Relaxed structures from a DFT study of interstitial N at the perfect screw dislocation in Si (Fd-3m)

They can include metastable forms and reference structures, such as a clean host or a free molecule. Learned potentials proposed many of the starting structures, and made any amorphous part.

The defect in the dipole's cell (NSi576, charge -1), relaxed in r2SCAN:
577
Lattice="20.3435 -18.8596 1.9249 19.8426 18.8596 -1.9245 0 0 15.3992" pbc="T T T"
Si 28.892 9.821 -0.943
Si 13.282 8.964 -0.706
Si 26.662 9.067 -0.727
Si 13.279 6.608 -0.635
Si 15.5 9.777 -0.563
Si 24.408 13.009 -0.569
Si 17.768 5.874 -0.467
Si 24.452 5.919 -0.53
Si 19.987 6.681 -0.453
Si 19.974 9.038 -0.496
Si 22.196 9.843 -0.533
Si 15.492 12.137 -0.535
Si 22.185 12.202 -0.482
Si 17.712 12.937 -0.448
Si 17.799 3.52 -0.326
Si 17.683 15.294 -0.316
Si 19.896 16.106 -0.288
Si 13.573 -0.451 0.047
Si 15.74 0.362 -0.033
Si 39.007 0.385 0.018
Si 19.818 18.458 -0.039
Si 5.58 0.441 0.086
Si 29.202 0.482 0.299
Si 24.68 -3.492 0.387
Si 13.505 -2.809 0.36
Si 5.479 2.785 0.362
Si 34.526 3.536 0.443
Si 26.905 -2.681 0.52
Si 11.319 -3.697 0.648
Si 31.871 0.544 0.563
Si 7.713 3.507 0.607
Si 11.306 -6.015 0.726
Si 32.293 2.838 0.7
Si 7.709 5.882 0.699
Si 29.143 -6.657 0.816
Si 30.024 6.678 0.869
Si 30.023 9.036 0.933
Si 9.924 6.654 1.04
Si 9.925 9.019 0.954
Si 9.054 -6.68 1.052
Si 31.353 -5.856 1.145
Si 31.327 -3.462 1.21
Si 27.784 3.654 1.234
Si 27.78 5.981 1.175
Si 12.159 9.773 1.167
Si 25.549 9.849 1.243
Si 12.205 2.676 1.345
Si 14.413 5.839 1.333
Si 25.542 12.214 1.306
Si 6.756 -2.663 1.383
Si 16.635 6.644 1.43
Si 23.333 6.704 1.404
Si 16.625 9.001 1.377
Si 23.321 9.062 1.374
Si 18.846 9.806 1.427
Si 14.37 12.935 1.371
Si 4.537 -3.487 1.505
Si 33.553 -2.73 1.497
Si 25.597 2.781 1.524
Si 14.429 3.482 1.484
Si 21.112 5.901 1.478
Si 18.833 12.162 1.469
Si 21.052 12.968 1.465
Si 10.283 -0.547 1.606
Si 18.927 2.734 1.631
Si 21.14 3.544 1.608
Si 21.019 15.322 1.606
Si 25.618 0.419 1.808
Si 16.793 -0.431 1.948
Si 23.423 -0.374 1.893
Si 33.477 -0.383 1.94
Si 2.171 0.415 1.912
Si 12.405 0.353 1.882
Si 19.002 0.384 1.893
Si 6.666 -0.339 2.031
Si 35.7 0.388 1.964
Si 19.137 -16.122 2.198
Si 21.352 -15.308 2.21
Si 21.298 -3.53 2.199
Si 16.839 -2.782 2.181
Si 23.512 -2.718 2.241
Si 21.341 -12.952 2.338
Si 19.101 -6.687 2.337
Si 21.319 -5.884 2.342
Si 14.624 -3.584 2.29
Si 35.659 2.733 2.299
Si 4.351 3.573 2.287
Si 16.891 -12.19 2.392
Si 23.561 -12.149 2.408
Si 16.887 -9.838 2.433
Si 23.566 -9.79 2.437
Si 19.107 -9.042 2.384
Si 14.635 -5.938 2.423
Si 14.673 -12.976 2.494
Si 25.796 -6.624 2.502
Si 10.151 -2.77 2.516
Si 12.416 -9.081 2.635
Si 25.786 -8.981 2.57
Si 12.418 -6.734 2.638
Si 28.051 -3.485 2.564
Si 28.032 -5.854 2.686
Si 8.81 2.865 2.654
Si 31.127 3.603 2.666
Si 31.139 5.936 2.768
Si 28.818 0.539 2.867
Si 8.702 0.56 2.933
Si 28.893 9.836 2.914
Si 7.931 -5.862 3.043
Si 11.059 5.846 3.032
Si 32.501 -6.729 3.069
Si 28.906 2.861 3.103
Si 13.279 8.991 3.138
Si 26.664 9.072 3.147
Si 7.941 -3.493 3.16
Si 30.255 -2.744 3.197
Si 11.06 3.48 3.176
Si 13.285 6.63 3.213
Si 26.669 6.713 3.153
Si 24.448 5.926 3.326
Si 15.503 9.782 3.282
Si 22.193 9.837 3.313
Si 15.493 12.141 3.305
Si 24.404 12.999 3.27
Si 34.69 -3.56 3.408
Si 24.472 3.57 3.444
Si 17.762 5.865 3.378
Si 19.982 6.675 3.392
Si 19.971 9.032 3.351
Si 22.182 12.195 3.365
Si 17.712 12.941 3.401
Si 36.91 -2.772 3.548
Si 3.386 -2.719 3.487
Si 15.571 2.695 3.466
Si 17.788 3.509 3.517
Si 17.685 15.298 3.533
Si 22.26 2.766 3.553
Si 19.898 16.107 3.566
Si 3.227 -0.379 3.825
Si 20.128 -0.399 3.839
Si 36.878 -0.419 3.818
Si 26.793 -0.327 3.761
Si 15.614 0.354 3.822
Si 22.327 0.414 3.798
Si 19.835 18.457 3.846
Si 13.386 -0.458 3.929
Si 5.395 0.434 3.901
Si 39.081 0.389 3.86
Si 32.505 0.387 3.958
Si 22.483 -16.095 4.108
Si 17.961 -3.562 4.121
Si 20.174 -2.75 4.093
Si 18.031 -15.333 4.163
Si 24.65 -3.484 4.23
Si 13.492 -2.801 4.208
Si 30.388 -0.542 4.184
Si 5.465 2.792 4.211
Si 18.01 -12.976 4.292
Si 24.683 -12.933 4.335
Si 20.229 -12.174 4.276
Si 20.225 -9.816 4.311
Si 22.447 -9.014 4.348
Si 15.762 -6.713 4.337
Si 22.444 -6.655 4.293
Si 17.981 -5.916 4.255
Si 26.869 -2.662 4.347
Si 34.517 3.506 4.284
Si 15.764 -9.067 4.374
Si 24.666 -5.847 4.383
Si 32.293 2.714 4.442
Si 13.542 -12.208 4.466
Si 26.907 -12.153 4.501
Si 13.544 -9.862 4.519
Si 26.911 -9.797 4.51
Si 11.258 -3.52 4.462
Si 7.652 3.681 4.493
Si 11.265 -5.894 4.562
Si 7.666 5.999 4.564
Si 29.149 -6.688 4.672
Si 30.004 6.704 4.74
Si 29.141 -9.046 4.751
Si 9.929 9.015 4.806
Si 30.012 9.054 4.797
Si 9.048 -6.661 4.91
Si 9.921 6.659 4.885
Si 31.402 -6.021 4.99
Si 31.416 -3.699 5.047
Si 27.795 5.9 5.045
Si 12.163 9.755 5.042
Si 27.807 3.527 5.124
Si 25.532 9.871 5.092
Si 6.763 -2.695 5.206
Si 12.215 2.646 5.222
Si 14.412 5.825 5.179
Si 16.627 8.994 5.221
Si 23.314 9.064 5.225
Si 25.528 12.226 5.16
Si 14.384 12.902 5.231
Si 4.541 -3.503 5.345
Si 14.438 3.464 5.337
Si 21.103 5.904 5.327
Si 16.636 6.635 5.279
Si 23.321 6.707 5.255
Si 18.849 9.804 5.276
Si 18.837 12.163 5.318
Si 21.057 12.97 5.316
Si 33.594 -2.802 5.36
Si 25.58 2.786 5.382
Si 8.678 0.528 5.457
Si 18.916 2.737 5.477
Si 21.129 3.549 5.455
Si 21.025 15.328 5.458
Si 6.555 -0.372 5.74
Si 16.792 -0.431 5.749
Si 33.667 -0.447 5.746
Si 18.986 0.385 5.715
Si 25.655 0.437 5.661
Si 23.444 -0.372 5.756
Si 2.194 0.413 5.817
Si 35.829 0.367 5.804
Si 12.303 0.323 5.875
Si 19.164 -16.12 6.045
Si 16.831 -2.781 6.021
Si 21.375 -15.313 6.06
Si 14.619 -3.586 6.135
Si 21.293 -3.529 6.054
Si 23.507 -2.716 6.098
Si 35.672 2.709 6.133
Si 4.353 3.57 6.145
Si 21.353 -12.957 6.188
Si 16.885 -12.202 6.241
Si 19.102 -9.046 6.237
Si 19.096 -6.69 6.191
Si 21.315 -5.885 6.194
Si 14.663 -12.998 6.349
Si 23.571 -12.156 6.259
Si 16.88 -9.846 6.285
Si 23.566 -9.8 6.286
Si 25.786 -6.659 6.344
Si 14.634 -5.939 6.265
Si 25.792 -9.021 6.413
Si 12.409 -6.717 6.442
Si 28.007 -3.514 6.379
Si 8.815 2.75 6.361
Si 12.406 -9.071 6.462
Si 28.011 -5.879 6.527
Si 10.161 -2.879 6.51
Si 31.118 3.499 6.472
Si 31.132 5.868 6.585
Si 30.36 -0.595 6.67
Si 10.265 -0.574 6.782
Si 28.884 9.839 6.77
Si 7.914 -5.857 6.903
Si 30.256 -2.908 6.893
Si 11.041 5.837 6.877
Si 32.512 -6.757 6.963
Si 7.911 -3.493 7.039
Si 11.027 3.471 7
Si 26.65 6.733 6.971
Si 13.287 8.945 6.988
Si 26.653 9.081 6.978
Si 28.903 2.771 7.064
Si 13.282 6.595 7.061
Si 15.506 9.757 7.132
Si 24.408 13.007 7.133
Si 17.768 5.875 7.233
Si 24.438 5.929 7.174
Si 19.988 6.68 7.248
Si 19.973 9.037 7.205
Si 22.196 9.842 7.168
Si 15.504 12.111 7.158
Si 22.184 12.201 7.22
Si 34.713 -3.604 7.272
Si 3.401 -2.722 7.334
Si 15.588 2.706 7.328
Si 24.456 3.573 7.3
Si 17.715 12.931 7.255
Si 36.918 -2.787 7.409
Si 22.243 2.767 7.401
Si 17.8 3.52 7.375
Si 17.685 15.289 7.393
Si 19.894 16.103 7.419
Si 32.379 0.323 7.573
Si 22.278 0.413 7.632
Si 3.347 -0.38 7.702
Si 13.576 -0.449 7.747
Si 20.078 -0.402 7.682
Si 26.64 -0.381 7.684
Si 36.884 -0.438 7.703
Si 15.746 0.364 7.666
Si 39.064 0.384 7.725
Si 19.798 18.452 7.699
Si 5.575 0.437 7.793
Si 20.157 -2.752 7.942
Si 28.751 0.54 7.927
Si 22.485 -16.094 7.972
Si 18.038 -15.335 8.003
Si 17.946 -3.562 7.969
Si 18.012 -12.981 8.138
Si 20.23 -12.179 8.121
Si 22.437 -6.666 8.142
Si 17.968 -5.918 8.106
Si 24.639 -3.511 8.078
Si 13.507 -2.806 8.061
Si 5.475 2.781 8.065
Si 34.517 3.473 8.111
Si 24.686 -12.935 8.196
Si 20.223 -9.823 8.159
Si 15.752 -9.075 8.225
Si 22.443 -9.022 8.196
Si 15.748 -6.719 8.188
Si 24.659 -5.869 8.228
Si 26.858 -2.707 8.207
Si 32.299 2.649 8.242
Si 13.522 -12.218 8.31
Si 11.319 -3.693 8.35
Si 7.71 3.5 8.309
Si 26.901 -12.138 8.4
Si 13.523 -9.855 8.364
Si 26.905 -9.789 8.387
Si 11.305 -6.01 8.429
Si 7.705 5.873 8.399
Si 29.142 -6.692 8.515
Si 29.142 -9.052 8.602
Si 30.014 6.679 8.572
Si 30.02 9.038 8.638
Si 9.921 6.639 8.741
Si 9.921 8.999 8.656
Si 9.05 -6.667 8.76
Si 31.37 -5.958 8.838
Si 31.368 -3.603 8.893
Si 27.757 3.682 8.95
Si 27.764 6.003 8.879
Si 12.162 9.728 8.868
Si 12.205 2.677 9.046
Si 14.412 5.841 9.038
Si 25.546 9.85 8.953
Si 25.542 12.216 9.011
Si 6.755 -2.664 9.086
Si 16.635 6.642 9.134
Si 23.33 6.705 9.114
Si 16.625 8.999 9.082
Si 23.319 9.063 9.079
Si 18.846 9.803 9.13
Si 14.375 12.878 9.066
Si 4.535 -3.489 9.208
Si 33.58 -2.829 9.189
Si 25.572 2.79 9.228
Si 14.429 3.483 9.187
Si 21.11 5.901 9.184
Si 18.832 12.16 9.174
Si 21.05 12.967 9.169
Si 10.284 -0.545 9.306
Si 18.927 2.736 9.337
Si 21.141 3.544 9.319
Si 21.016 15.321 9.313
Si 33.498 -0.479 9.446
Si 25.497 0.428 9.531
Si 23.334 -0.384 9.609
Si 2.157 0.408 9.635
Si 12.407 0.355 9.582
Si 18.999 0.385 9.608
Si 35.699 0.35 9.621
Si 16.79 -0.429 9.655
Si 6.665 -0.34 9.736
Si 19.152 -16.123 9.897
Si 21.362 -15.309 9.913
Si 21.28 -3.541 9.9
Si 16.838 -2.782 9.885
Si 23.489 -2.727 9.941
Si 21.343 -12.954 10.04
Si 19.09 -6.7 10.037
Si 21.308 -5.896 10.043
Si 14.624 -3.584 9.992
Si 35.647 2.697 9.983
Si 4.345 3.566 9.992
Si 16.878 -12.218 10.086
Si 23.561 -12.154 10.109
Si 16.874 -9.86 10.132
Si 23.561 -9.798 10.137
Si 19.096 -9.057 10.084
Si 14.634 -5.939 10.125
Si 14.654 -13.022 10.183
Si 25.783 -6.644 10.197
Si 28.023 -3.524 10.237
Si 10.151 -2.767 10.217
Si 12.413 -9.082 10.337
Si 25.78 -8.997 10.268
Si 12.417 -6.734 10.339
Si 31.16 3.483 10.29
Si 28.017 -5.887 10.375
Si 28.77 0.557 10.397
Si 8.808 2.865 10.356
Si 31.151 5.85 10.421
Si 8.703 0.56 10.635
Si 28.894 9.834 10.617
Si 7.93 -5.856 10.75
Si 11.057 5.845 10.737
Si 32.508 -6.791 10.77
Si 30.255 -2.864 10.798
Si 28.919 2.849 10.781
Si 7.941 -3.489 10.864
Si 11.059 3.48 10.879
Si 13.284 6.629 10.923
Si 26.676 6.707 10.873
Si 13.276 8.99 10.855
Si 26.667 9.068 10.855
Si 24.452 5.924 11.035
Si 15.501 9.78 10.991
Si 22.192 9.837 11.017
Si 15.487 12.138 11.021
Si 24.404 12.999 10.973
Si 34.7 -3.634 11.103
Si 17.761 5.867 11.083
Si 19.981 6.675 11.097
Si 19.97 9.032 11.054
Si 22.182 12.195 11.067
Si 17.707 12.94 11.105
Si 3.383 -2.72 11.191
Si 15.57 2.697 11.17
Si 17.788 3.511 11.223
Si 24.482 3.567 11.166
Si 17.672 15.298 11.242
Si 36.891 -2.79 11.257
Si 22.267 2.763 11.265
Si 19.885 16.108 11.27
Si 26.774 -0.341 11.393
Si 32.483 0.346 11.407
Si 30.377 -0.632 11.542
Si 3.226 -0.38 11.536
Si 15.613 0.356 11.529
Si 22.325 0.412 11.542
Si 19.798 18.457 11.549
Si 13.385 -0.457 11.631
Si 20.127 -0.4 11.561
Si 36.744 -0.441 11.568
Si 5.394 0.435 11.607
Si 38.985 0.37 11.586
Si 22.475 -16.101 11.817
Si 17.961 -3.566 11.824
Si 20.175 -2.753 11.801
Si 18.02 -15.349 11.855
Si 24.641 -3.492 11.921
Si 13.492 -2.8 11.91
Si 5.464 2.793 11.915
Si 18.001 -12.991 11.989
Si 24.677 -12.941 12.038
Si 20.221 -12.183 11.974
Si 20.219 -9.825 12.011
Si 22.441 -9.021 12.048
Si 15.759 -6.722 12.036
Si 22.439 -6.661 11.991
Si 17.978 -5.922 11.957
Si 26.859 -2.674 12.023
Si 34.507 3.481 11.968
Si 15.758 -9.08 12.073
Si 24.661 -5.856 12.079
Si 32.298 2.653 12.116
Si 13.536 -12.237 12.153
Si 26.901 -12.163 12.203
Si 13.539 -9.883 12.214
Si 26.901 -9.811 12.21
Si 11.258 -3.52 12.163
Si 7.652 3.682 12.195
Si 11.265 -5.894 12.263
Si 7.666 6 12.266
Si 29.13 -9.065 12.449
Si 29.131 -6.714 12.366
Si 30.031 6.656 12.415
Si 9.926 9.022 12.51
Si 30.023 9.02 12.48
Si 9.049 -6.662 12.612
Si 9.92 6.664 12.588
Si 31.387 -6.076 12.669
Si 31.382 -3.773 12.71
Si 27.824 5.862 12.747
Si 12.155 9.778 12.754
Si 25.535 9.869 12.796
Si 6.764 -2.693 12.907
Si 12.215 2.647 12.924
Si 27.862 3.476 12.85
Si 14.41 5.828 12.886
Si 16.625 8.999 12.93
Si 23.316 9.063 12.927
Si 25.53 12.224 12.861
Si 14.366 12.928 12.939
Si 4.543 -3.503 13.046
Si 33.561 -2.887 13.01
Si 14.436 3.467 13.041
Si 21.106 5.903 13.03
Si 16.633 6.639 12.984
Si 23.325 6.705 12.96
Si 18.847 9.805 12.978
Si 18.835 12.164 13.019
Si 21.056 12.971 13.015
Si 25.622 2.77 13.088
Si 8.683 0.53 13.156
Si 18.92 2.735 13.18
Si 21.134 3.547 13.162
Si 21.026 15.329 13.154
Si 33.386 -0.556 13.309
Si 6.562 -0.371 13.44
Si 18.986 0.384 13.429
Si 25.781 0.43 13.393
Si 16.792 -0.433 13.455
Si 23.531 -0.37 13.466
Si 2.169 0.413 13.516
Si 12.301 0.323 13.576
Si 35.582 0.332 13.57
Si 16.832 -2.783 13.723
Si 19.129 -16.135 13.753
Si 21.349 -15.326 13.763
Si 14.619 -3.59 13.835
Si 21.31 -3.525 13.757
Si 23.532 -2.714 13.806
Si 4.347 3.572 13.844
Si 21.339 -12.968 13.889
Si 16.877 -12.213 13.938
Si 19.1 -9.049 13.936
Si 19.1 -6.691 13.891
Si 21.321 -5.883 13.895
Si 35.608 2.695 13.855
Si 14.656 -13.016 14.041
Si 23.56 -12.164 13.96
Si 16.878 -9.854 13.984
Si 23.559 -9.808 13.987
Si 25.78 -6.667 14.042
Si 14.634 -5.943 13.964
Si 30.389 -0.658 13.952
Si 25.785 -9.027 14.113
Si 12.41 -6.725 14.139
Si 27.983 -3.523 14.061
Si 8.818 2.753 14.061
Si 12.409 -9.081 14.156
Si 28 -5.882 14.216
Si 10.161 -2.88 14.209
Si 31.174 3.493 14.19
Si 31.159 5.857 14.278
N 32.047 -0.145 14.363
Si 30.222 -2.912 14.512
Si 10.265 -0.575 14.483
Si 7.915 -5.858 14.603
Si 11.041 5.843 14.578
Si 32.49 -6.725 14.678
Si 7.912 -3.494 14.739
Si 11.028 3.476 14.7
Si 26.67 6.714 14.666
Si 28.996 2.71 14.789
Si 34.676 -3.571 14.981
Si 3.402 -2.72 15.031
Si 15.587 2.703 15.026
Si 24.478 3.563 14.997
Si 36.891 -2.779 15.111
Si 22.262 2.763 15.098
Si 22.329 0.41 15.329
Si 3.353 -0.377 15.387
Si 20.112 -0.401 15.38
Si 36.802 -0.429 15.404
Si 26.923 -0.339 15.412
Si 20.169 -2.75 15.642
Si 22.476 -16.093 15.672
Si 17.993 -15.358 15.71
Si 17.955 -3.559 15.668
Si 17.994 -12.994 15.84
Si 20.216 -12.187 15.821
Si 22.447 -6.66 15.842
Si 17.974 -5.914 15.805
Si 24.685 -12.932 15.895
Si 20.221 -9.827 15.859
Si 15.758 -9.07 15.923
Si 22.443 -9.02 15.896
Si 15.753 -6.715 15.886
Si 24.672 -5.855 15.928
Si 13.537 -12.211 16.007
Si 26.902 -12.129 16.101
Si 13.53 -9.85 16.061
Si 26.908 -9.777 16.088
Si 29.144 -9.025 16.302
